Relaxed structures from a DFT study of Ni(acac) adsorbed on Al/Ni-terminated NiAl(110)

They can include metastable forms and reference structures, such as a clean host or a free molecule. Learned potentials proposed many of the starting structures, and made any amorphous part.

A slab (Al32C5H7Ni33O2, net moment 0.4 μB), relaxed in rev-vdW-DF2 with the first 32 atoms held:
79
Lattice="9.9787 0 0 -3.3262 9.408 0 0 0 25" pbc="T T F"
Ni 0 0 6
Al 2.495 0 6
Ni 4.989 0 6
Al 7.484 0 6
Al -0.832 2.352 6
Ni 1.663 2.352 6
Al 4.158 2.352 6
Ni 6.652 2.352 6
Ni -1.663 4.704 6
Al 0.832 4.704 6
Ni 3.326 4.704 6
Al 5.821 4.704 6
Al -2.495 7.056 6
Ni 0 7.056 6
Al 2.495 7.056 6
Ni 4.989 7.056 6
Al 0.832 1.176 8.037
Ni 3.326 1.176 8.037
Al 5.821 1.176 8.037
Ni 8.316 1.176 8.037
Ni 0 3.528 8.037
Al 2.495 3.528 8.037
Ni 4.989 3.528 8.037
Al 7.484 3.528 8.037
Al -0.832 5.88 8.037
Ni 1.663 5.88 8.037
Al 4.158 5.88 8.037
Ni 6.653 5.88 8.037
Ni -1.663 8.232 8.037
Al 0.832 8.232 8.037
Ni 3.326 8.232 8.037
Al 5.821 8.232 8.037
Al 2.506 0.014 10.029
Al 4.161 2.35 10.043
Ni 6.66 2.341 10.018
Al -0.828 2.35 10.043
Ni 1.664 2.363 10.017
Ni 3.317 4.7 10.017
Al 5.812 4.688 10.028
Al 2.496 7.053 10.042
Ni 1.675 9.406 10.017
Ni -1.656 4.712 10.051
Al 0.826 4.708 10.057
Ni -0.006 7.046 10.052
Al -2.492 7.052 10.116
Ni 5.007 7.069 10.071
Al 4.165 9.402 10.055
Ni 6.645 9.385 10.072
Ni 3.345 1.193 11.969
Ni 8.328 1.173 11.964
Ni -0.006 3.522 11.967
Ni 4.981 3.505 11.969
Ni 6.557 5.774 11.982
Ni 1.666 5.887 11.967
Ni 3.33 8.22 11.963
Ni -1.595 8.359 11.979
Al 0.841 1.211 12.144
Al 5.832 1.168 12.149
Al 4.128 5.858 12.146
Al 2.49 3.532 12.157
Al 7.482 3.501 12.155
Al -0.822 5.871 12.24
Al 0.855 8.243 12.155
Al 5.82 8.227 12.386
Ni -2.303 6.929 13.743
O 6.058 8.055 14.261
H 7.957 0.772 15.046
H 3.632 8.731 15.16
O -1.769 6.697 15.539
C 5.716 8.394 15.477
C 4.495 9.244 15.616
C -2.346 7.183 16.566
C 6.456 7.981 16.577
H 7.603 0.07 16.664
H 6.099 8.309 17.551
C -1.681 6.858 17.881
H -0.646 7.231 17.861
H -1.626 5.766 17.997
H -2.207 7.291 18.739

A slab (Al32C5H7Ni33O2, net moment 0.4 μB), relaxed in rev-vdW-DF2 with the first 32 atoms held:
79
Lattice="9.9787 0 0 -3.3262 9.408 0 0 0 25" pbc="T T F"
Ni 0 0 6
Al 2.495 0 6
Ni 4.989 0 6
Al 7.484 0 6
Al -0.832 2.352 6
Ni 1.663 2.352 6
Al 4.158 2.352 6
Ni 6.652 2.352 6
Ni -1.663 4.704 6
Al 0.832 4.704 6
Ni 3.326 4.704 6
Al 5.821 4.704 6
Al -2.495 7.056 6
Ni 0 7.056 6
Al 2.495 7.056 6
Ni 4.989 7.056 6
Al 0.832 1.176 8.037
Ni 3.326 1.176 8.037
Al 5.821 1.176 8.037
Ni 8.316 1.176 8.037
Ni 0 3.528 8.037
Al 2.495 3.528 8.037
Ni 4.989 3.528 8.037
Al 7.484 3.528 8.037
Al -0.832 5.88 8.037
Ni 1.663 5.88 8.037
Al 4.158 5.88 8.037
Ni 6.653 5.88 8.037
Ni -1.663 8.232 8.037
Al 0.832 8.232 8.037
Ni 3.326 8.232 8.037
Al 5.821 8.232 8.037
Ni 0.01 0.004 10.017
Al 7.493 0.015 10.029
Ni 1.663 2.342 10.017
Al 4.155 2.353 10.042
Ni 6.646 2.362 10.018
Al 9.144 2.354 10.043
Al 0.82 4.691 10.029
Ni 8.303 4.707 10.018
Al 7.482 7.059 10.043
Ni 3.333 4.726 10.071
Al 5.814 4.709 10.055
Ni 4.971 7.042 10.071
Ni 0.005 7.066 10.052
Al 2.491 7.059 10.116
Al -0.826 9.404 10.057
Ni 1.656 9.4 10.052
Ni 3.332 1.182 11.967
Ni 8.325 1.199 11.969
Ni -0.019 3.512 11.969
Ni 4.977 3.529 11.964
Ni 1.595 5.754 11.981
Ni 6.647 5.891 11.964
Ni -1.667 8.225 11.967
Ni 3.422 8.338 11.981
Al 2.484 3.493 12.145
Al 7.473 3.536 12.149
Al 5.851 8.253 12.145
Al 0.837 1.173 12.157
Al 5.823 1.202 12.155
Al -0.855 5.869 12.155
Al 0.82 8.24 12.239
Al 4.156 5.88 12.385
Ni 2.306 7.19 13.743
O 3.914 6.05 14.26
H 5.346 3.954 15.109
H 6.369 5.39 15.097
C 4.306 5.78 15.479
O 1.847 7.529 15.543
C 5.518 4.918 15.617
C 3.622 6.275 16.582
C 2.464 7.099 16.573
H 5.776 4.742 16.668
H 4.018 6.001 17.558
C 1.873 7.53 17.892
H 1.844 8.629 17.932
H 0.832 7.18 17.951
H 2.435 7.148 18.752

A slab (Al32C5H7Ni33O2, net moment 0.5 μB), relaxed in rev-vdW-DF2 with the first 32 atoms held:
79
Lattice="9.9787 0 0 -3.3262 9.408 0 0 0 25" pbc="T T F"
Ni 0 0 6
Al 2.495 0 6
Ni 4.989 0 6
Al 7.484 0 6
Al -0.832 2.352 6
Ni 1.663 2.352 6
Al 4.158 2.352 6
Ni 6.652 2.352 6
Ni -1.663 4.704 6
Al 0.832 4.704 6
Ni 3.326 4.704 6
Al 5.821 4.704 6
Al -2.495 7.056 6
Ni 0 7.056 6
Al 2.495 7.056 6
Ni 4.989 7.056 6
Al 0.832 1.176 8.037
Ni 3.326 1.176 8.037
Al 5.821 1.176 8.037
Ni 8.316 1.176 8.037
Ni 0 3.528 8.037
Al 2.495 3.528 8.037
Ni 4.989 3.528 8.037
Al 7.484 3.528 8.037
Al -0.832 5.88 8.037
Ni 1.663 5.88 8.037
Al 4.158 5.88 8.037
Ni 6.653 5.88 8.037
Ni -1.663 8.232 8.037
Al 0.832 8.232 8.037
Ni 3.326 8.232 8.037
Al 5.821 8.232 8.037
Ni 4.991 0.012 10.036
Ni 1.66 2.341 10.028
Al 4.149 2.35 10.046
Al 9.137 2.347 10.047
Ni 3.309 4.704 10.023
Al 5.799 4.686 10.029
Al -2.479 7.077 10.028
Ni 0.005 7.061 10.034
Al 2.502 7.072 10.047
Ni 4.994 7.075 10.024
Ni 6.649 9.406 10.042
Al 7.484 0.014 10.068
Ni 6.655 2.365 10.053
Al 0.828 4.698 10.054
Ni 8.294 4.688 10.07
Al -0.84 9.398 10.09
Ni 6.562 5.941 11.864
Ni 3.333 1.2 11.987
Ni 8.308 1.225 12.003
Ni -0.025 3.487 11.951
Ni 4.972 3.523 11.962
Ni 1.698 5.904 11.957
Ni 3.323 8.257 11.989
Al -0.751 5.873 12.105
Al 4.147 5.889 12.145
Ni -1.718 8.178 12.055
Al 0.835 1.164 12.166
Al 5.819 1.2 12.163
Al 2.476 3.536 12.156
Al 0.824 8.252 12.158
Al 5.803 8.253 12.224
Al 7.459 3.631 12.451
Ni 7.725 6.277 13.831
O 7.566 4.293 14.284
H 8.394 1.817 14.836
H 6.737 2.004 15.42
C 7.899 3.799 15.46
C 7.777 2.317 15.606
O -1.661 6.796 15.551
C 8.337 4.592 16.509
C -1.447 6.002 16.521
H 8.087 1.977 16.601
H -1.409 4.068 17.435
H 0.146 6.912 17.611
C -0.91 6.643 17.776
H -1.454 7.577 17.972
H -0.971 5.982 18.648

A slab (Al32C5H7Ni33O2, net moment 0.5 μB), relaxed in rev-vdW-DF2 with the first 32 atoms held:
79
Lattice="9.9787 0 0 -3.3262 9.408 0 0 0 25" pbc="T T F"
Ni 0 0 6
Al 2.495 0 6
Ni 4.989 0 6
Al 7.484 0 6
Al -0.832 2.352 6
Ni 1.663 2.352 6
Al 4.158 2.352 6
Ni 6.652 2.352 6
Ni -1.663 4.704 6
Al 0.832 4.704 6
Ni 3.326 4.704 6
Al 5.821 4.704 6
Al -2.495 7.056 6
Ni 0 7.056 6
Al 2.495 7.056 6
Ni 4.989 7.056 6
Al 0.832 1.176 8.037
Ni 3.326 1.176 8.037
Al 5.821 1.176 8.037
Ni 8.316 1.176 8.037
Ni 0 3.528 8.037
Al 2.495 3.528 8.037
Ni 4.989 3.528 8.037
Al 7.484 3.528 8.037
Al -0.832 5.88 8.037
Ni 1.663 5.88 8.037
Al 4.158 5.88 8.037
Ni 6.653 5.88 8.037
Ni -1.663 8.232 8.037
Al 0.832 8.232 8.037
Ni 3.326 8.232 8.037
Al 5.821 8.232 8.037
Ni 4.984 0.017 10.023
Al 7.483 0.009 10.046
Ni 1.66 2.346 10.034
Ni 6.662 2.36 10.028
Ni -1.663 4.708 10.042
Al 0.817 4.682 10.028
Al 5.822 4.715 10.047
Ni -0.017 7.046 10.023
Al 2.504 7.083 10.029
Al -0.845 9.396 10.047
Ni 6.641 9.403 10.036
Al -0.825 2.364 10.09
Al 4.162 2.358 10.054
Ni 3.334 4.73 10.07
Ni 4.977 7.049 10.053
Al 7.47 7.051 10.068
Ni 1.573 5.946 11.864
Ni 3.315 1.135 11.957
Ni 8.295 1.163 11.987
Ni 5.019 3.566 11.951
Ni 6.602 5.871 12.003
Ni -1.688 8.227 11.989
Ni 3.325 8.251 11.961
Al 2.527 3.455 12.104
Ni 0.033 3.599 12.055
Al 0.819 8.24 12.145
Al 0.81 1.177 12.158
Al 5.807 1.192 12.156
Al 7.496 3.53 12.166
Al -0.858 5.891 12.224
Al 5.797 8.226 12.162
Al 4.05 5.871 12.452
Ni 1.648 4.736 13.83
O 3.461 5.554 14.285
H 6.071 5.622 14.838
H 5.324 7.111 15.427
O 1.365 3.987 15.544
C 4.039 5.403 15.46
C 5.389 6.026 15.609
C 2.187 4.047 16.513
C 3.445 4.712 16.505
H 5.814 5.849 16.604
H 4.02 4.665 17.429
H 1.82 2.229 17.569
C 1.768 3.312 17.761
H 0.72 3.549 17.991
H 2.402 3.549 18.624

A slab (Al32C5H7Ni33O2, net moment 0.4 μB), relaxed in rev-vdW-DF2 with the first 32 atoms held:
79
Lattice="9.9787 0 0 -3.3262 9.408 0 0 0 25" pbc="T T F"
Ni 0 0 6
Al 2.495 0 6
Ni 4.989 0 6
Al 7.484 0 6
Al -0.832 2.352 6
Ni 1.663 2.352 6
Al 4.158 2.352 6
Ni 6.652 2.352 6
Ni -1.663 4.704 6
Al 0.832 4.704 6
Ni 3.326 4.704 6
Al 5.821 4.704 6
Al -2.495 7.056 6
Ni 0 7.056 6
Al 2.495 7.056 6
Ni 4.989 7.056 6
Al 0.832 1.176 8.037
Ni 3.326 1.176 8.037
Al 5.821 1.176 8.037
Ni 8.316 1.176 8.037
Ni 0 3.528 8.037
Al 2.495 3.528 8.037
Ni 4.989 3.528 8.037
Al 7.484 3.528 8.037
Al -0.832 5.88 8.037
Ni 1.663 5.88 8.037
Al 4.158 5.88 8.037
Ni 6.653 5.88 8.037
Ni -1.663 8.232 8.037
Al 0.832 8.232 8.037
Ni 3.326 8.232 8.037
Al 5.821 8.232 8.037
Ni 0.001 0.012 10.016
Ni 1.654 2.349 10.017
Al 4.149 2.337 10.028
Al 0.833 4.702 10.043
Al -2.483 7.07 10.028
Ni 0.013 7.054 10.017
Al -0.827 9.406 10.043
Ni 1.671 9.397 10.018
Al 4.162 9.406 10.043
Ni 6.659 2.359 10.051
Al 9.141 2.356 10.057
Ni 3.343 4.716 10.07
Al 5.824 4.7 10.117
Ni 8.309 4.694 10.053
Ni 4.982 7.032 10.072
Al 2.502 7.05 10.055
Ni 3.318 1.154 11.969
Ni 8.31 1.17 11.967
Ni 4.893 3.422 11.983
Ni 0.003 3.535 11.967
Ni 1.67 5.869 11.963
Ni 6.725 6.01 11.978
Ni 3.339 8.229 11.964
Ni -1.642 8.25 11.969
Al 2.465 3.507 12.149
Al 0.843 8.224 12.149
Al 5.832 8.268 12.142
Al 0.827 1.18 12.157
Al 5.819 1.15 12.156
Al 7.493 3.518 12.239
Al -0.806 5.891 12.154
Al 4.158 5.874 12.389
Ni 6.014 4.581 13.74
O 4.4 5.712 14.266
H 3.069 7.93 14.976
H 2.045 6.516 15.227
O 6.627 4.449 15.521
C 4.136 6.152 15.47
C 2.939 7.035 15.609
C 6.102 5.005 16.541
C 4.931 5.811 16.555
H 2.776 7.341 16.649
H 4.629 6.214 17.521
C 6.836 4.774 17.838
H 7.839 5.224 17.766
H 6.98 3.695 17.987
H 6.313 5.2 18.702
